Relaxed structures: Pmmn Ag3Sn(001) on Fm-3m Ag(100)

3 cells of Ag3Sn(001) on 10 of Ag(100), with [010] along [011]; the film is strained by +1.0% and −4.1% in the plane and +2.2% along its normal. The learned potential PET-MAD placed the film on the substrate, for up to three pairs of terminations. DFT then relaxed up to 6 Å on each side of the interface, with the rest of the substrate held and the rest of the film rigid, and the same atoms of each slab alone.

The interface (114 Ag and 18 Sn atoms), relaxed in r2SCAN+rVV10:
132
Lattice="5.7737 0 0 0 14.4344 0 0 0 40.32" pbc="T T F"
Ag 1.441 1.445 7.013
Ag 4.328 1.445 7.013
Ag 1.441 4.332 7.013
Ag 4.328 4.332 7.013
Ag 1.441 7.219 7.013
Ag 4.328 7.219 7.013
Ag 1.441 10.106 7.013
Ag 4.328 10.106 7.013
Ag 1.441 12.993 7.013
Ag 4.328 12.993 7.013
Ag 2.885 0 9.02
Ag 5.772 0 9.02
Ag 2.885 2.887 9.02
Ag 5.772 2.887 9.02
Ag 2.885 5.774 9.02
Ag 5.772 5.774 9.02
Ag 2.885 8.661 9.02
Ag 5.772 8.661 9.02
Ag 2.885 11.547 9.02
Ag 5.772 11.547 9.02
Ag 1.444 1.445 11.066
Ag 4.331 1.445 11.066
Ag 1.444 4.332 11.066
Ag 4.331 4.332 11.066
Ag 1.444 7.219 11.066
Ag 4.331 7.219 11.066
Ag 1.444 10.106 11.066
Ag 4.331 10.106 11.066
Ag 1.444 12.993 11.066
Ag 4.331 12.993 11.066
Ag 0 0.015 13.103
Ag 2.892 0.015 13.104
Ag 0 2.873 13.109
Ag 2.892 2.873 13.11
Ag 0.001 5.79 13.111
Ag 2.892 5.79 13.11
Ag 0.001 8.648 13.104
Ag 2.893 8.648 13.104
Ag 2.89 11.548 13.12
Ag 5.773 11.548 13.12
Ag 1.448 4.331 15.101
Ag 4.335 4.33 15.102
Ag 1.448 10.048 15.129
Ag 4.334 10.044 15.133
Ag 1.446 13.05 15.13
Ag 4.333 13.05 15.132
Ag 1.447 1.428 15.184
Ag 4.336 1.424 15.198
Ag 1.45 7.235 15.187
Ag 4.335 7.235 15.199
Ag 0.022 11.549 17.009
Ag 2.875 11.547 17.01
Ag 0.025 2.948 17.145
Ag 2.875 2.943 17.142
Ag 0.024 5.716 17.142
Ag 2.875 5.71 17.146
Ag 0.033 8.693 17.326
Ag 2.87 8.691 17.324
Ag 0.028 14.404 17.325
Ag 2.865 14.403 17.323
Sn 4.338 1.792 19.247
Sn 4.338 6.866 19.247
Ag 1.453 1.788 19.285
Ag 1.453 6.868 19.285
Ag 1.451 11.543 19.401
Sn 4.338 11.544 19.353
Ag 0.027 4.329 19.854
Ag 2.875 4.328 19.868
Ag 0.015 9.183 20.161
Ag 2.889 9.184 20.159
Ag 0.015 13.905 20.159
Ag 2.888 13.905 20.157
Ag 0.012 1.956 21.792
Ag 2.899 1.953 21.797
Ag 0.013 6.692 21.792
Ag 2.901 6.693 21.796
Ag 0.016 11.542 21.892
Ag 2.9 11.541 21.893
Ag 4.344 4.323 22.59
Sn 1.457 4.323 22.656
Sn 1.456 9.108 22.741
Ag 4.343 9.109 22.711
Sn 1.455 13.973 22.74
Ag 4.34 13.971 22.71
Sn 4.355 1.917 24.444
Sn 4.355 6.728 24.444
Sn 4.355 11.54 24.444
Ag 1.467 1.917 24.515
Ag 1.467 6.728 24.515
Ag 1.467 11.54 24.515
Ag 0.019 4.325 25.397
Ag 2.912 4.321 25.396
Ag 0.019 9.136 25.397
Ag 2.912 9.132 25.396
Ag 0.019 13.948 25.397
Ag 2.912 13.944 25.396
Ag 0.028 1.914 27.079
Ag 2.907 1.918 27.08
Ag 0.028 6.725 27.079
Ag 2.907 6.729 27.08
Ag 0.028 11.537 27.079
Ag 2.907 11.541 27.08
Sn 1.465 4.32 28.034
Ag 4.352 4.322 27.96
Sn 1.465 9.132 28.034
Ag 4.352 9.133 27.96
Sn 1.465 13.943 28.034
Ag 4.352 13.944 27.96
Sn 4.353 1.914 29.697
Sn 4.353 6.726 29.697
Sn 4.353 11.537 29.697
Ag 1.469 1.917 29.802
Ag 1.469 6.729 29.802
Ag 1.469 11.54 29.802
Ag 0.035 4.321 30.644
Ag 2.888 4.323 30.648
Ag 0.035 9.133 30.644
Ag 2.888 9.134 30.648
Ag 0.035 13.944 30.644
Ag 2.888 13.946 30.648
Ag 0.041 1.916 32.374
Ag 2.894 1.919 32.381
Ag 0.041 6.728 32.374
Ag 2.894 6.731 32.381
Ag 0.041 11.539 32.374
Ag 2.894 11.542 32.381
Ag 4.355 4.321 33.1
Ag 4.355 9.132 33.1
Ag 4.355 13.944 33.1
Sn 1.464 4.329 33.307
Sn 1.464 9.14 33.307
Sn 1.464 13.952 33.307

The strained slab of Pmmn Ag3Sn(001) alone (54 Ag and 18 Sn atoms), relaxed in r2SCAN+rVV10:
72
Lattice="5.7737 0 0 0 14.4344 0 0 0 28" pbc="T T F"
Sn 4.365 1.915 6.907
Sn 4.365 6.727 6.906
Sn 4.365 11.538 6.906
Ag 1.48 1.915 7.143
Ag 1.479 6.726 7.143
Ag 1.479 11.538 7.143
Ag 0.016 4.321 7.858
Ag 2.942 4.32 7.86
Ag 0.016 9.132 7.858
Ag 2.941 9.132 7.861
Ag 0.016 13.944 7.858
Ag 2.941 13.943 7.861
Ag 0.022 1.914 9.583
Ag 2.939 1.914 9.585
Ag 0.022 6.726 9.583
Ag 2.939 6.725 9.585
Ag 0.021 11.537 9.583
Ag 2.938 11.537 9.585
Ag 4.368 4.319 10.439
Ag 4.368 9.131 10.439
Ag 4.368 13.942 10.439
Sn 1.481 4.319 10.5
Sn 1.48 9.131 10.499
Sn 1.48 13.942 10.499
Sn 4.371 1.913 12.205
Sn 4.371 6.725 12.205
Sn 4.371 11.536 12.205
Ag 1.483 1.913 12.276
Ag 1.483 6.725 12.276
Ag 1.483 11.536 12.276
Ag 0.035 4.321 13.158
Ag 2.929 4.317 13.157
Ag 0.035 9.133 13.158
Ag 2.929 9.128 13.157
Ag 0.035 13.944 13.158
Ag 2.929 13.94 13.157
Ag 0.044 1.91 14.84
Ag 2.924 1.914 14.841
Ag 0.044 6.721 14.84
Ag 2.924 6.726 14.841
Ag 0.044 11.533 14.84
Ag 2.924 11.537 14.841
Ag 4.369 4.318 15.721
Ag 4.369 9.129 15.721
Ag 4.369 13.941 15.721
Sn 1.482 4.316 15.795
Sn 1.482 9.128 15.795
Sn 1.482 13.939 15.795
Sn 4.369 1.911 17.458
Sn 4.369 6.722 17.458
Sn 4.369 11.534 17.458
Ag 1.486 1.913 17.563
Ag 1.486 6.725 17.563
Ag 1.486 11.536 17.563
Ag 0.052 4.317 18.405
Ag 2.905 4.319 18.409
Ag 0.052 9.129 18.405
Ag 2.905 9.13 18.409
Ag 0.052 13.94 18.405
Ag 2.905 13.942 18.409
Ag 0.058 1.913 20.135
Ag 2.91 1.915 20.142
Ag 0.058 6.724 20.135
Ag 2.91 6.727 20.142
Ag 0.058 11.535 20.135
Ag 2.91 11.538 20.142
Ag 4.372 4.317 20.861
Ag 4.372 9.129 20.861
Ag 4.372 13.94 20.861
Sn 1.481 4.325 21.067
Sn 1.481 9.136 21.067
Sn 1.481 13.948 21.067
